Relaxed point defects in LaCuO2 (R-3m)

Each is one defect in a periodic cell, named by the atoms that it adds and removes. Nearby atoms may have rearranged, and its site needn't be the most stable one. Unless it was free, the lattice is the bulk crystal's, which may come from another functional.

O in place of one Cu atom (Cu11La12O25, charge -3), loosely relaxed in r2SCAN:
48
Lattice="-7.7055 2.2244 -5.6303 -1.9264 -7.7853 -5.6303 -9.6319 1.1122 5.6303" pbc="T T T"
Cu -9.632 -3.292 -8.446
O -13.511 -3.438 -6.691
O -3.843 -6.734 -6.616
O -9.648 -3.265 -6.624
O -7.753 -0.097 -6.612
La -7.739 -4.548 -5.738
La -15.478 -4.448 -5.685
La -11.532 -4.527 -5.598
La -3.877 -4.504 -5.57
La -9.613 -1.316 -5.084
O -9.607 -5.614 -4.843
O -15.478 -2.21 -4.77
O -7.458 -2.404 -4.692
O -13.516 -5.569 -4.569
O -5.834 -5.649 -4.646
O -11.783 -2.361 -4.64
O -3.938 -2.286 -4.516
O -9.593 1.093 -4.505
Cu -15.424 -2.257 -2.961
O -9.633 -2.382 -2.865
Cu -13.526 -5.589 -2.779
Cu -5.79 -5.645 -2.849
Cu -7.502 -2.259 -2.85
Cu -11.758 -2.218 -2.8
Cu -5.737 0.943 -2.835
Cu -13.364 0.995 -2.767
Cu -3.852 -2.316 -2.709
Cu -9.653 1.085 -2.71
O -15.371 -2.329 -1.152
O -9.661 -5.674 -1.005
O -11.796 -2.164 -0.953
O -7.508 -2.131 -1.014
O -5.728 0.943 -1.037
O -13.409 1.036 -0.972
O -3.72 -2.338 -0.904
O -9.704 0.99 -0.916
La -9.629 -3.316 -0.654
La -5.779 -3.387 -0.052
La -15.421 -0.089 -0.117
La -3.804 -0.122 0.004
La -17.282 3.298 -0.027
La -11.58 -0.08 0.187
La -7.701 -0.057 0.152
O -11.582 -4.487 1.002
O -9.642 -1.286 1.018
O -15.405 2.118 0.997
O -5.702 -1.17 1.073
Cu -9.673 -1.293 2.836

O in place of one Cu atom (Cu11La12O25, charge -2, atomic moments summing to 0.9 μB), loosely relaxed in r2SCAN:
48
Lattice="-7.7055 2.2244 -5.6303 -1.9264 -7.7853 -5.6303 -9.6319 1.1122 5.6303" pbc="T T T"
Cu -9.623 -3.28 -8.453
O -5.733 -3.445 -6.758
O -13.507 -3.423 -6.687
O -3.842 -6.718 -6.615
O -9.646 -3.264 -6.638
O -7.774 -0.104 -6.613
La -7.76 -4.558 -5.736
La -15.47 -4.458 -5.676
La -13.484 -1.178 -5.671
La -11.522 -4.532 -5.623
La -3.884 -4.509 -5.534
La -9.615 -1.265 -5.224
O -9.614 -5.615 -4.832
O -7.497 -2.382 -4.672
O -15.465 -2.212 -4.73
O -13.502 -5.58 -4.574
O -5.851 -5.647 -4.641
O -11.741 -2.354 -4.616
O -3.941 -2.275 -4.524
O -9.6 1.094 -4.525
Cu -15.419 -2.259 -2.93
Cu -13.52 -5.593 -2.781
Cu -5.795 -5.641 -2.846
Cu -11.603 -2.251 -2.792
O -9.638 -2.292 -2.84
Cu -7.668 -2.277 -2.845
Cu -5.735 0.939 -2.849
Cu -13.367 1.003 -2.786
Cu -3.835 -2.314 -2.723
Cu -9.647 1.074 -2.726
O -5.737 0.943 -1.053
O -9.65 -5.668 -0.969
O -11.772 -2.205 -0.965
O -7.537 -2.183 -1.022
O -13.409 1.039 -0.993
O -3.735 -2.339 -0.92
O -9.704 0.987 -0.931
La -9.636 -3.375 -0.462
La -15.407 -0.089 -0.141
La -3.811 -0.103 -0.001
La -17.281 3.303 -0.026
La -7.705 -0.041 0.126
La -11.579 -0.076 0.16
O -11.533 -4.456 0.996
O -9.64 -1.284 1.022
O -15.408 2.091 0.985
O -5.716 -1.178 1.053
Cu -9.682 -1.288 2.836

La in place of one O atom (Cu12La13O23, charge +3), loosely relaxed in r2SCAN:
48
Lattice="-7.7055 2.2244 -5.6303 -1.9264 -7.7853 -5.6303 -9.6319 1.1122 5.6303" pbc="T T T"
Cu -9.772 -3.519 -8.306
O -3.869 -6.647 -6.713
O -13.493 -3.316 -6.731
O -7.7 0.003 -6.688
O -5.713 -3.326 -6.639
O -9.671 -3.459 -6.513
La -7.574 -4.468 -5.857
La -15.474 -4.422 -5.799
La -11.724 -4.472 -5.714
La -9.636 -1.096 -5.749
La -3.827 -4.478 -5.624
La -13.472 -1.14 -5.615
O -13.596 -5.56 -4.706
O -5.791 -5.559 -4.705
O -9.629 1.094 -4.704
O -15.325 -2.314 -4.568
O -2.042 -5.663 -4.468
O -11.526 -2.256 -4.544
O -7.824 -2.404 -4.437
Cu -9.845 -6.281 -3.236
Cu -13.507 -5.524 -2.892
Cu -5.813 -5.496 -2.905
Cu -4.091 -2.213 -2.883
Cu -5.853 1.038 -2.918
Cu -13.606 1.13 -2.919
Cu -9.622 1.145 -2.895
Cu -15.187 -2.306 -2.785
Cu -11.872 -2.111 -2.766
Cu -6.823 -2.039 -2.85
La -9.377 -3.443 -2.566
O -7.77 -2.407 -1.168
O -9.61 -5.141 -1.059
O -3.893 -2.267 -1.088
O -13.522 1.095 -1.11
O -9.627 1.139 -1.081
O -5.84 1.095 -1.102
O -11.308 -2.381 -1.035
La -7.739 -0.144 -0.236
La -11.595 -6.649 -0.103
La -15.383 0.039 -0.066
La -11.569 0.009 -0.069
La -3.876 -0.015 -0.052
La -9.671 -3.387 0.748
O -5.856 -1.133 0.902
O -15.43 2.278 0.908
O -13.477 -1.098 0.959
O -9.617 -1.046 0.997
Cu -9.463 -0.81 2.793

La in place of one O atom (Cu12La13O23, charge +5), loosely relaxed in r2SCAN:
48
Lattice="-7.7055 2.2244 -5.6303 -1.9264 -7.7853 -5.6303 -9.6319 1.1122 5.6303" pbc="T T T"
Cu -9.558 -3.285 -8.58
O -9.665 -3.333 -6.794
O -13.75 -3.134 -6.845
La -11.789 -4.295 -6.543
O -7.626 -0.143 -6.516
La -7.558 -4.384 -6.015
La -9.685 -1.176 -5.613
La -7.74 2.198 -5.567
La -15.287 -4.31 -5.425
O -5.797 -5.455 -4.8
O -9.656 1.059 -4.659
O -13.033 -5.266 -4.628
O -11.611 -2.349 -4.579
O -15.365 -2.125 -4.562
O -8.802 -3.465 -4.19
La -10.68 -4.312 -3.195
Cu -6.034 -5.328 -3.027
Cu -9.638 1 -2.876
Cu -5.74 1.19 -2.863
Cu -13.422 -5.464 -2.85
Cu -3.745 -2.199 -2.808
Cu -15.307 -2.022 -2.773
Cu -11.671 -1.742 -2.818
Cu -13.456 1.28 -2.811
Cu -8.008 -2.82 -2.7
O -9.795 -5.568 -1.449
O -13.433 -5.508 -1.062
O -11.383 -2.132 -1.066
O -9.539 1.154 -1.072
O -5.793 1.156 -1.063
O -3.776 -2.279 -1.003
O -7.639 -2.221 -1.05
O -15.32 -2.001 -0.974
O -13.292 1.298 -1.003
La -7.634 -0.102 -0.253
La -3.81 0.038 -0.056
La -5.726 -3.258 0.024
La -13.43 -3.24 0.016
La -15.131 0.181 -0.019
La -11.386 0.097 0.137
La -9.565 -3.224 0.232
O -11.489 -4.418 0.898
O -13.328 -1.002 1.021
O -5.782 -1.012 1.024
O -15.317 2.37 0.973
O -9.46 -1.01 1.135
Cu -9.37 -1.055 2.948
Cu -7.521 0.598 3.291

La in place of one O atom (Cu12La13O23, charge +4, atomic moments summing to 0.5 μB), loosely relaxed in r2SCAN:
48
Lattice="-7.7055 2.2244 -5.6303 -1.9264 -7.7853 -5.6303 -9.6319 1.1122 5.6303" pbc="T T T"
Cu -9.764 -3.501 -8.324
O -3.884 -6.655 -6.686
O -13.558 -3.297 -6.738
O -7.71 -0.011 -6.696
O -9.674 -3.455 -6.527
La -7.532 -4.432 -5.968
La -11.769 -4.425 -5.81
La -9.658 -1.092 -5.766
La -3.826 -4.481 -5.624
La -15.457 -4.435 -5.642
La -13.492 -1.114 -5.616
O -13.532 -5.573 -4.68
O -5.826 -5.524 -4.716
O -9.658 1.072 -4.694
O -11.555 -2.263 -4.578
O -15.382 -2.242 -4.596
O -2.013 -5.652 -4.487
O -7.842 -2.469 -4.413
Cu -13.495 -5.536 -2.864
Cu -5.894 -5.487 -2.916
Cu -4.087 -2.185 -2.886
Cu -6.718 -2.002 -2.892
Cu -5.885 0.965 -2.884
Cu -9.624 1.139 -2.89
Cu -13.788 1.305 -2.903
Cu -15.205 -2.232 -2.819
Cu -11.817 -2.181 -2.788
Cu -9.591 -6.608 -2.737
La -9.257 -3.462 -2.653
O -9.559 -5.327 -1.258
O -7.795 -2.388 -1.219
O -11.271 -2.406 -1.056
O -3.918 -2.247 -1.089
O -5.86 1.092 -1.076
O -13.54 1.156 -1.105
O -9.625 1.157 -1.077
O -15.294 -2.179 -1.042
La -7.755 -0.147 -0.258
La -11.569 0.022 -0.088
La -0.075 -0.008 -0.058
La -15.377 0.055 -0.08
La -3.896 -0.002 -0.027
La -9.701 -3.326 0.664
O -5.911 -1.113 0.926
O -13.461 -1.083 0.957
O -9.623 -1.012 1.003
O -15.461 2.253 0.951
Cu -9.39 -0.807 2.794

La in place of one O atom (Cu12La13O23, charge +2, atomic moments summing to 0.7 μB), loosely relaxed in r2SCAN:
48
Lattice="-7.7055 2.2244 -5.6303 -1.9264 -7.7853 -5.6303 -9.6319 1.1122 5.6303" pbc="T T T"
Cu -9.776 -3.509 -8.315
O -3.85 -6.628 -6.715
O -13.51 -3.35 -6.747
O -7.687 -0.014 -6.682
O -5.731 -3.305 -6.594
O -9.686 -3.454 -6.525
La -7.591 -4.479 -5.841
La -15.48 -4.409 -5.713
La -11.731 -4.449 -5.717
La -9.638 -1.093 -5.697
La -3.815 -4.461 -5.6
O -13.564 -5.572 -4.695
O -5.777 -5.579 -4.715
O -9.622 1.125 -4.704
O -11.61 -2.234 -4.591
O -2.034 -5.644 -4.472
O -15.256 -2.271 -4.523
O -8.026 -2.54 -4.3
Cu -9.549 -6.528 -3.287
Cu -6.812 -1.74 -2.959
Cu -13.709 1.261 -2.956
Cu -5.834 -5.578 -2.919
Cu -13.497 -5.511 -2.887
Cu -4.169 -2.104 -2.882
Cu -5.894 0.731 -2.9
Cu -9.609 1.172 -2.902
Cu -11.86 -2.139 -2.8
Cu -15.168 -2.254 -2.74
La -9.362 -3.533 -2.55
O -7.962 -2.49 -1.098
O -11.347 -2.373 -1.055
O -3.813 -2.271 -1.073
O -5.842 1.132 -1.077
O -13.527 1.151 -1.14
O -9.617 1.174 -1.09
O -9.599 -5.172 -0.909
La -7.74 -0.181 -0.344
La -11.562 -6.631 -0.113
La -5.786 -3.333 -0.123
La -11.558 0.007 -0.099
La -3.876 -0.019 -0.094
La -15.339 0.069 -0.051
La -9.625 -3.361 0.752
O -5.875 -1.152 0.861
O -13.414 -1.074 0.939
O -15.424 2.283 0.928
O -9.619 -0.999 0.993
Cu -9.423 -0.824 2.795

La in place of one Cu atom (Cu11La13O24, charge +2), loosely relaxed in r2SCAN:
48
Lattice="-7.7055 2.2244 -5.6303 -1.9264 -7.7853 -5.6303 -9.6319 1.1122 5.6303" pbc="T T T"
La -9.677 -5.521 -10.926
Cu -9.621 -3.267 -8.415
O -9.654 -3.359 -6.623
O -5.787 -3.334 -6.609
O -3.81 -6.669 -6.504
O -13.536 -3.381 -6.54
La -9.668 -1.077 -5.767
La -11.542 -4.433 -5.582
La -7.712 -4.412 -5.611
La -3.858 -4.404 -5.586
La -15.313 -4.411 -5.218
O -11.516 -2.142 -4.658
O -7.742 -2.111 -4.742
O -9.64 -5.753 -4.583
O -15.441 -2.11 -4.572
O -9.697 1.043 -4.632
O -13.382 -5.614 -4.471
O -5.834 -5.536 -4.523
Cu -7.721 -2.217 -2.953
Cu -11.565 -2.093 -2.85
Cu -15.438 -2.13 -2.772
Cu -3.894 -2.137 -2.837
Cu -13.291 0.986 -2.845
Cu -9.792 1.109 -2.846
Cu -5.705 1.108 -2.794
Cu -13.406 -5.616 -2.67
Cu -5.856 -5.595 -2.721
O -7.697 -2.317 -1.161
O -17.138 1.44 -1.199
O -9.708 1.194 -1.061
O -13.514 1.346 -1.077
O -9.591 -5.683 -0.961
O -11.587 -2.187 -1.046
O -3.913 -2.159 -1.037
O -5.722 1.178 -1.015
La -7.726 -0.037 -0.504
La -9.638 -3.334 -0.1
La -5.79 -3.307 -0.016
La -15.403 0.039 -0.041
La -11.57 0.024 -0.021
La -3.877 0.031 0.041
O -9.556 -1.068 0.881
O -11.519 -4.343 1.049
O -13.496 -1.026 0.989
O -5.948 -1.01 1.021
O -15.393 2.183 1.062
Cu -9.705 -1.116 2.676
La -7.557 0.851 2.898

La in place of one Cu atom (Cu11La13O24, charge +1, atomic moments summing to 0.5 μB), loosely relaxed in r2SCAN:
48
Lattice="-7.7055 2.2244 -5.6303 -1.9264 -7.7853 -5.6303 -9.6319 1.1122 5.6303" pbc="T T T"
La -9.687 -5.524 -11.038
Cu -9.618 -3.271 -8.428
O -13.5 -3.311 -6.568
O -9.646 -3.321 -6.638
O -5.757 -3.325 -6.627
O -3.86 -6.667 -6.524
La -7.694 -4.419 -5.677
La -9.652 -1.081 -5.72
La -11.559 -4.415 -5.636
La -3.855 -4.41 -5.594
La -13.477 -1.076 -5.577
La -15.316 -4.423 -5.378
O -9.624 -5.643 -4.709
O -7.723 -2.178 -4.714
O -5.816 -5.501 -4.571
O -11.522 -2.176 -4.621
O -15.423 -2.148 -4.586
O -9.698 1.078 -4.622
O -13.411 -5.557 -4.518
Cu -7.69 -2.285 -2.928
Cu -5.91 -5.571 -2.756
Cu -15.408 -2.161 -2.789
Cu -3.884 -2.151 -2.795
Cu -11.545 -2.143 -2.815
Cu -13.386 1.08 -2.814
Cu -9.788 1.117 -2.839
Cu -5.69 1.118 -2.842
Cu -13.356 -5.611 -2.704
O -7.683 -2.334 -1.133
O -5.712 1.148 -1.059
O -17.281 1.242 -1.072
O -9.722 1.158 -1.053
O -9.608 -5.597 -0.963
O -11.553 -2.174 -1.008
O -3.91 -2.157 -0.994
O -13.454 1.199 -1.008
La -7.717 -0.05 -0.504
La -9.632 -3.322 -0.027
La -15.395 0.028 -0.042
La -11.545 0.015 0.078
La -3.901 0.048 0.073
O -11.536 -4.374 1.039
O -13.496 -1.063 1.033
O -9.483 -1.047 0.958
O -5.975 -0.994 1.026
O -15.396 2.209 1.01
Cu -9.684 -1.145 2.76
La -7.673 1.036 2.812

Cu in place of one O atom (Cu13La12O23, charge +1), loosely relaxed in r2SCAN:
48
Lattice="-7.7055 2.2244 -5.6303 -1.9264 -7.7853 -5.6303 -9.6319 1.1122 5.6303" pbc="T T T"
Cu -9.613 -3.418 -8.49
O -9.634 -3.455 -6.688
O -13.523 -3.354 -6.674
O -5.756 -3.329 -6.675
O -7.648 -0.032 -6.699
O -3.862 -6.74 -6.632
La -9.641 -1.095 -5.862
La -11.664 -4.484 -5.797
La -7.615 -4.474 -5.811
La -15.44 -4.506 -5.568
La -13.467 -1.163 -5.592
La -5.773 -1.132 -5.599
La -7.699 2.168 -5.614
O -5.792 -5.546 -4.658
O -11.446 -2.278 -4.669
O -13.444 -5.601 -4.62
O -7.858 -2.279 -4.631
O -15.433 -2.235 -4.646
O -9.647 1.003 -4.622
O -5.8 1.031 -4.557
Cu -9.594 -3.443 -3.831
Cu -9.642 -5.474 -2.858
Cu -5.833 -5.536 -2.854
Cu -11.53 -2.262 -2.854
Cu -13.444 -5.621 -2.809
Cu -15.417 -2.216 -2.849
Cu -7.705 -2.223 -2.822
Cu -3.899 -2.238 -2.829
Cu -13.52 1.043 -2.771
Cu -9.573 1.013 -2.814
Cu -5.84 1.035 -2.76
O -11.574 -2.237 -1.053
O -9.627 -5.747 -1.003
O -7.624 -2.218 -1.016
O -3.917 -2.211 -1.03
O -13.498 1.058 -0.971
O -9.55 1.057 -0.996
O -5.848 1.059 -0.949
La -9.635 -3.435 -0.131
La -13.457 -3.376 -0.026
La -11.556 -0.051 0.018
La -7.707 -0.129 0.024
La -3.853 -0.028 0.065
O -11.533 -4.47 0.971
O -13.483 -1.159 1.006
O -9.625 -1.227 0.96
O -5.792 -1.177 1.058
Cu -9.578 -1.186 2.759

Cu in place of one O atom (Cu13La12O23, charge +3), loosely relaxed in r2SCAN:
48
Lattice="-7.7055 2.2244 -5.6303 -1.9264 -7.7853 -5.6303 -9.6319 1.1122 5.6303" pbc="T T T"
Cu -9.651 -3.516 -8.497
O -3.945 -6.686 -6.664
O -9.683 -3.473 -6.694
O -13.616 -3.293 -6.713
O -7.65 -0.116 -6.712
O -5.713 -3.311 -6.643
La -11.763 -4.492 -6.005
La -7.589 -4.47 -6.022
La -9.638 -1.077 -5.947
La -5.751 -1.12 -5.57
La -15.48 -4.516 -5.516
La -3.853 -4.503 -5.541
La -13.466 -1.174 -5.402
O -13.421 -5.542 -4.655
O -5.947 -5.549 -4.662
O -9.605 1.01 -4.72
O -7.907 -2.495 -4.564
O -15.445 -2.28 -4.587
O -11.399 -2.501 -4.534
Cu -9.652 -3.108 -3.851
Cu -6.118 -5.438 -2.881
Cu -9.567 1.023 -2.907
Cu -13.507 -5.54 -2.841
Cu -7.571 -2.597 -2.784
Cu -3.956 -2.26 -2.782
Cu -15.367 -2.21 -2.806
Cu -13.536 1.065 -2.752
Cu -5.9 1.055 -2.833
Cu -11.632 -2.38 -2.725
Cu -8.536 -4.865 -2.52
O -9.546 -5.578 -1.163
O -9.569 1.05 -1.081
O -7.572 -2.376 -0.996
O -3.961 -2.293 -0.977
O -5.857 1.032 -1.022
O -11.62 -2.269 -0.939
O -13.517 1.059 -0.945
La -7.707 -0.226 -0.155
La -3.88 -0.051 0.049
La -11.56 -0.042 0.042
La -9.68 -3.42 0.072
O -11.563 -4.596 0.973
O -9.586 -1.16 0.957
O -15.521 2.212 1
O -13.499 -1.131 1.059
O -5.838 -1.136 1.072
Cu -9.55 -1.217 2.75
La -9.646 1.073 5.425

Cu in place of one O atom (Cu13La12O23, charge -1), loosely relaxed in r2SCAN:
48
Lattice="-7.7055 2.2244 -5.6303 -1.9264 -7.7853 -5.6303 -9.6319 1.1122 5.6303" pbc="T T T"
Cu -9.688 -3.429 -8.423
O -3.916 -6.698 -6.698
O -13.443 -3.383 -6.705
O -7.756 -0.046 -6.712
O -9.687 -3.454 -6.607
La -7.623 -4.403 -5.789
La -15.461 -4.472 -5.68
La -9.618 -1.118 -5.691
La -11.672 -4.461 -5.531
O -5.739 -5.546 -4.715
O -15.375 -2.204 -4.707
O -11.607 -2.193 -4.677
O -7.684 -2.205 -4.705
O -13.615 -5.523 -4.629
O -9.718 1.071 -4.591
Cu -8.382 -4.856 -2.983
Cu -10.389 -5.997 -2.863
Cu -12.825 -5.935 -2.857
Cu -5.932 -5.512 -2.894
Cu -7.763 -2.401 -2.885
Cu -15.373 -2.197 -2.915
Cu -11.568 -2.201 -2.875
Cu -3.853 -2.229 -2.879
Cu -13.483 1.089 -2.853
Cu -9.635 1.128 -2.782
Cu -5.892 1.1 -2.803
O -15.389 -2.205 -1.117
O -11.559 -2.201 -1.076
O -7.734 -2.176 -1.065
O -3.832 -2.217 -1.083
O -13.475 1.091 -1.055
O -9.578 1.145 -0.962
O -5.913 1.12 -0.987
O -9.686 -5.593 -0.942
La -13.462 -3.363 -0.107
La -5.785 -3.333 -0.133
La -15.433 0.033 -0.087
La -3.864 0.012 -0.064
La -0.045 -0.034 -0.054
La -9.681 -3.376 -0.046
La -7.77 -0.093 0.094
La -11.552 0.008 0.078
O -11.623 -4.442 1.034
O -9.666 -1.245 0.987
O -5.781 -1.17 0.974
O -13.508 -1.128 0.957
O -15.434 2.171 1.026
Cu -9.628 -0.354 2.756

Cu in place of one O atom (Cu13La12O23, charge -3), loosely relaxed in r2SCAN:
48
Lattice="-7.7055 2.2244 -5.6303 -1.9264 -7.7853 -5.6303 -9.6319 1.1122 5.6303" pbc="T T T"
Cu -9.671 -3.423 -8.423
O -13.47 -3.428 -6.779
O -7.865 -0.096 -6.706
O -3.909 -6.716 -6.641
O -9.646 -3.416 -6.612
La -15.426 -4.462 -5.734
La -7.577 -4.41 -5.735
La -11.693 -4.338 -5.627
La -9.627 -1.144 -5.557
O -15.344 -2.186 -4.732
O -7.55 -2.178 -4.729
O -11.712 -2.136 -4.687
O -13.503 -5.576 -4.62
O -5.75 -5.507 -4.636
O -9.652 1.088 -4.516
Cu -9.168 -4.298 -3.239
Cu -7.032 -5.645 -2.969
Cu -10.928 -2.751 -2.908
Cu -7.824 -2.298 -2.912
Cu -15.399 -2.239 -2.946
Cu -3.822 -2.142 -2.869
Cu -13.934 1.55 -2.857
Cu -13.505 -5.594 -2.817
Cu -5.843 1.056 -2.803
Cu -9.425 -6.468 -2.668
Cu -9.532 1.13 -2.721
O -15.366 -2.244 -1.146
O -11.609 -2.23 -1.125
O -7.73 -2.168 -1.082
O -3.759 -2.143 -1.071
O -13.346 1.052 -1.067
O -5.834 1.12 -0.983
O -9.51 1.183 -0.913
O -9.704 -5.606 -0.763
La -5.758 -3.359 -0.222
La -15.391 0.062 -0.245
La -9.685 -3.367 -0.11
La -13.471 -3.35 -0.012
La -11.528 -0.055 -0.043
La -7.717 -0.136 0.09
La -3.891 0.013 0.156
O -11.642 -4.465 1.042
O -9.684 -1.205 1.002
O -5.754 -1.245 0.951
O -13.506 -1.103 0.962
O -15.444 2.097 1.017
Cu -8.948 -0.578 2.801
La -9.639 1.033 5.511

Cu in place of one O atom (Cu13La12O23, charge +2, atomic moments summing to 0.7 μB), loosely relaxed in r2SCAN:
48
Lattice="-7.7055 2.2244 -5.6303 -1.9264 -7.7853 -5.6303 -9.6319 1.1122 5.6303" pbc="T T T"
Cu -9.615 -3.49 -8.501
O -3.921 -6.693 -6.658
O -9.669 -3.468 -6.699
O -13.607 -3.316 -6.687
O -7.642 -0.077 -6.721
O -5.732 -3.315 -6.627
La -11.739 -4.485 -5.964
La -7.607 -4.462 -5.889
La -9.626 -1.084 -5.885
La -3.842 -4.492 -5.569
La -5.77 -1.12 -5.562
La -15.465 -4.513 -5.496
La -13.472 -1.174 -5.463
O -9.605 1.033 -4.691
O -13.41 -5.567 -4.644
O -5.877 -5.556 -4.649
O -11.387 -2.421 -4.585
O -15.445 -2.251 -4.58
O -7.869 -2.343 -4.635
O -5.874 1.084 -4.592
Cu -9.708 -3.316 -3.871
Cu -6.129 -5.466 -2.861
Cu -9.567 1.04 -2.883
Cu -13.496 -5.565 -2.834
Cu -7.663 -2.597 -2.831
Cu -11.597 -2.311 -2.77
Cu -15.4 -2.2 -2.793
Cu -3.95 -2.248 -2.781
Cu -13.523 1.075 -2.759
Cu -5.872 1.067 -2.796
Cu -8.764 -5.082 -2.672
O -9.541 -5.649 -1.083
O -9.568 1.051 -1.06
O -7.594 -2.358 -1.027
O -11.608 -2.254 -0.978
O -3.954 -2.264 -0.978
O -5.853 1.05 -0.986
O -13.507 1.071 -0.952
La -7.701 -0.217 -0.146
La -9.656 -3.43 -0.012
La -11.57 -0.05 0.035
La -3.868 -0.035 0.058
O -9.588 -1.179 0.943
O -11.543 -4.556 0.965
O -13.497 -1.136 1.057
O -5.833 -1.145 1.064
Cu -9.551 -1.202 2.74
La -9.628 1.075 5.466

Cu in place of one O atom (Cu13La12O23, charge -2, atomic moments summing to 0.6 μB), loosely relaxed in r2SCAN:
48
Lattice="-7.7055 2.2244 -5.6303 -1.9264 -7.7853 -5.6303 -9.6319 1.1122 5.6303" pbc="T T T"
Cu -9.656 -3.424 -8.427
O -13.529 -3.408 -6.828
O -7.792 -0.052 -6.708
O -3.908 -6.703 -6.632
O -9.639 -3.418 -6.622
La -15.431 -4.481 -5.708
La -11.711 -4.362 -5.728
La -7.585 -4.414 -5.734
La -3.848 -4.475 -5.602
La -9.604 -1.124 -5.635
O -15.334 -2.207 -4.702
O -11.65 -2.181 -4.719
O -7.578 -2.173 -4.734
O -13.477 -5.565 -4.622
O -5.793 -5.514 -4.604
O -9.641 1.07 -4.539
Cu -9.331 -4.244 -3.252
Cu -6.996 -5.643 -2.935
Cu -11.216 -2.57 -2.915
Cu -15.362 -2.251 -2.912
Cu -7.805 -2.344 -2.918
Cu -3.82 -2.147 -2.864
Cu -13.933 1.564 -2.851
Cu -13.498 -5.571 -2.813
Cu -5.821 1.075 -2.797
Cu -9.443 -6.458 -2.694
Cu -9.514 1.108 -2.744
O -11.568 -2.269 -1.093
O -15.348 -2.247 -1.11
O -7.721 -2.204 -1.09
O -3.77 -2.155 -1.069
O -13.338 1.038 -1.059
O -5.824 1.117 -0.979
O -9.508 1.162 -0.937
O -9.698 -5.593 -0.805
La -5.766 -3.351 -0.192
La -15.366 0.055 -0.197
La -9.65 -3.381 -0.067
La -11.514 -0.044 -0.023
La -7.688 -0.141 0.057
La -3.892 0.003 0.147
O -11.616 -4.469 1.041
O -5.742 -1.261 0.961
O -9.637 -1.187 0.998
O -13.484 -1.108 0.969
O -15.425 2.125 1.025
Cu -8.993 -0.665 2.792
La -9.632 1.054 5.552

Cu in place of one O atom (Cu13La12O23, charge -4, atomic moments summing to 0.5 μB), loosely relaxed in r2SCAN:
48
Lattice="-7.7055 2.2244 -5.6303 -1.9264 -7.7853 -5.6303 -9.6319 1.1122 5.6303" pbc="T T T"
Cu -9.663 -3.412 -8.43
O -13.482 -3.418 -6.815
O -7.89 -0.079 -6.675
O -3.908 -6.701 -6.647
O -9.643 -3.394 -6.619
La -15.424 -4.467 -5.779
La -7.587 -4.377 -5.68
La -11.694 -4.34 -5.643
La -9.609 -1.149 -5.491
O -15.339 -2.205 -4.741
O -7.493 -2.153 -4.721
O -11.746 -2.147 -4.704
O -13.513 -5.543 -4.625
O -5.741 -5.489 -4.624
O -9.635 1.125 -4.515
Cu -9.335 -4.437 -3.318
Cu -7.045 -5.67 -2.979
Cu -15.394 -2.231 -2.95
Cu -10.796 -2.609 -2.915
Cu -8.238 -2.399 -2.911
Cu -13.517 -5.573 -2.824
Cu -3.784 -2.136 -2.849
Cu -5.787 1.11 -2.8
Cu -14.007 1.414 -2.84
Cu -9.399 -6.577 -2.684
Cu -9.52 1.11 -2.718
O -15.362 -2.238 -1.147
O -11.629 -2.222 -1.112
O -7.678 -2.116 -1.066
O -3.738 -2.131 -1.056
O -13.296 1.016 -1.043
O -5.805 1.147 -0.981
O -9.507 1.173 -0.911
O -9.708 -5.578 -0.806
La -9.645 -3.33 -0.153
La -5.768 -3.336 -0.246
La -15.395 0.071 -0.232
La -13.458 -3.334 -0.017
La -11.516 -0.051 -0.022
La -7.69 -0.119 0.129
La -3.885 0.025 0.158
O -11.631 -4.462 1.034
O -5.694 -1.256 0.951
O -9.683 -1.209 1.008
O -13.496 -1.112 0.987
O -15.424 2.139 1.019
Cu -8.9 -0.696 2.826
La -9.626 1.047 5.489

Cu in place of one La atom (Cu13La11O24, charge -2), loosely relaxed in r2SCAN:
48
Lattice="-7.7055 2.2244 -5.6303 -1.9264 -7.7853 -5.6303 -9.6319 1.1122 5.6303" pbc="T T T"
Cu -9.626 -3.275 -8.404
O -4.27 -6.465 -6.784
O -7.69 -0.505 -6.804
O -9.637 -3.406 -6.608
O -13.498 -3.334 -6.594
O -5.773 -3.343 -6.599
La -7.682 -4.489 -5.658
La -9.597 -1.145 -5.679
La -11.585 -4.475 -5.631
La -3.812 -4.528 -5.604
La -15.49 -4.438 -5.625
La -13.486 -1.125 -5.603
La -5.805 -1.128 -5.616
O -13.496 -5.595 -4.685
O -9.655 -5.601 -4.704
O -11.558 -2.25 -4.647
O -7.717 -2.301 -4.578
O -15.398 -2.214 -4.563
O -9.542 1.103 -4.616
O -5.803 -5.569 -4.548
Cu -7.695 1.304 -4.539
Cu -13.715 -5.473 -2.907
Cu -9.438 -5.465 -2.931
Cu -11.569 -2.225 -2.854
Cu -5.819 -5.552 -2.759
Cu -7.678 -2.277 -2.787
Cu -15.396 -2.213 -2.77
Cu -3.85 -2.216 -2.802
Cu -13.512 1.093 -2.813
Cu -9.608 1.101 -2.811
Cu -5.762 1.092 -2.785
O -9.209 -5.333 -1.186
O -11.58 -2.219 -1.064
O -7.65 -2.228 -0.992
O -3.844 -2.232 -0.998
O -13.528 1.101 -1.014
O -9.652 1.1 -1.019
O -5.734 1.064 -0.986
La -9.673 -3.394 -0.016
La -11.582 -0.02 -0.017
La -7.695 -0.025 -0.026
La -3.775 -0.001 0.028
O -9.634 -1.077 0.929
O -13.478 -1.111 1.028
O -5.785 -1.132 1.023
O -15.477 2.249 1.039
O -11.54 -4.184 1.094
Cu -9.615 -1.342 2.706
